Crystal record: K2I3BrF2 (I4mm)

K2I3BrF2 was modelled from CsI2F (P4/mmm; itself a constructed crystal) by replacing 25% of the I by Br in an ordered pattern, then replacing Cs by K.

r2SCAN: meta-GGA DFT (our DFT code), gave the structure
HSE06: hybrid DFT (Quantum ESPRESSO), at the r2SCAN geometry
PBEsol: plane-wave DFT (our DFT code), relaxed for itself

Computing times, on virtual CPUs of a shared AMD EPYC server
Method | k-points | One run
r2SCAN (our DFT code) | 4×4×4 | 50 s on 1 CPU
PBEsol (our DFT code) | 4×4×4 | 28 s on 1 CPU
r2SCAN+D3(BJ) (GPAW) | 4×4×4 | not given
HSE06 (Quantum ESPRESSO) | 2×2×2 | not given
HISS (our DFT code) | 3×3×3 | 93 s on 1 CPU
One run is the wall time to compute the 8-atom cell from scratch, at fixed geometry with those k-points, plus any analysis of its bands, orbitals and charges, which differs between methods. Semilocal runs correct the energies, forces and stresses of HISS (our DFT code) for a coarse k-mesh, and a single run's time leaves them out.

A machine-learned potential finds that this structure, once disturbed, distorts and gains at least 32 meV per atom. Spin-orbit coupling is left out of the properties listed below, though the crystal holds I. The formation energy's elemental references include the Br2 molecule and the I2 molecule.

Property | Method and value
Band gap (eV) | r2SCAN gives 1.07, HSE06 gives 1.71, PBEsol gives 0.66
Formation energy (eV/atom) | r2SCAN gives −1.520, PBEsol gives −1.442
Volume per atom (Å³) | r2SCAN gives 32.29, PBEsol gives 31.41
Harmonic-mean electron mass (m_e) | r2SCAN gives 0.392, PBEsol gives 0.338

In r2SCAN the gap is indirect; the valence edge is mainly I p. The hybrid HISS in our DFT code disagrees on the band gap, giving 2.41 eV.

At 0 K, r2SCAN finds almost no stiffness against one strain.

The crystal is tetragonal (I4mm). Its primitive cell in JSON:
{"lattice_angstrom": [[-4.054, 4.054, 0.0], [-4.054, -4.054, 0.0], [4.054, 0.0, 7.86]], "species": ["F", "F", "Br", "I", "I", "I", "K", "K"], "fractional": [[0.9931, 0.4931, 0.9862], [0.4845, 0.9845, 0.9689], [0.1696, 0.6696, 0.3391], [0.666, 0.166, 0.3319], [0.3326, 0.8326, 0.6651], [0.8409, 0.3409, 0.6818], [0.0068, 0.0068, 0.0135], [0.5068, 0.5068, 0.0135]]}